Relaxed crystal structures

Ta3N5 (Cmcm), relaxed in r2SCANh:
{"group": "Cmcm", "cell": {"a": 3.863, "b": 10.246, "c": 10.281}, "sites": [["Ta", "4c", 0, 0.1964, 0.25], ["Ta", "8f", 0, 0.1334, 0.5601], ["N", "4c", 0, 0.763, 0.25], ["N", "8f", 0, 0.0469, 0.1185], ["N", "8f", 0, 0.3075, 0.0742]]}

BaVN2 (P4/nmm), relaxed in r2SCAN:
{"group": "P4/nmm", "origin": 2, "cell": {"a": 3.945, "c": 7.927}, "sites": [["Ba", "2c", 0.25, 0.25, 0.8211], ["V", "2c", 0.25, 0.25, 0.4179], ["N", "2c", 0.25, 0.25, 0.1987], ["N", "2b", 0.75, 0.25, 0.5]]}

Th3AsN3 (R3m), relaxed in r2SCAN:
{"group": "R3m", "cell": {"a": 3.994, "c": 29.758}, "sites": [["Th", "3a", 0, 0, 0], ["Th", "3a", 0, 0, 0.1994], ["Th", "3a", 0, 0, 0.7664], ["As", "3a", 0, 0, 0.6027], ["N", "3a", 0, 0, 0.3653], ["N", "3a", 0, 0, 0.1137], ["N", "3a", 0, 0, 0.844]]}
